Relaxed structures from a DFT study of the gas-phase oxidative addition RhCl(CO)2 + N2H4 → Rh(NH2)2Cl(CO)2

They can include metastable forms and fragments. Learned potentials proposed many of the starting structures.

A free molecule (2 C, 1 Cl, 4 H, 2 N, 2 O and 1 Rh atoms, singlet), relaxed in ωB97X-D3(BJ):
12
pbc="F F F"
Rh 0.28 -0.224 0.415
C -1.512 -0.26 1.084
O -2.586 -0.256 1.438
C 0.438 -2.189 0.122
O 0.573 -3.289 -0.088
Cl 2.43 -0.086 -0.425
N -0.526 -0.159 -1.427
H 0.281 -0.345 -2.024
H -0.676 0.842 -1.557
N 0.432 1.62 0.942
H 1.222 2.094 0.518
H -0.356 2.252 1.002
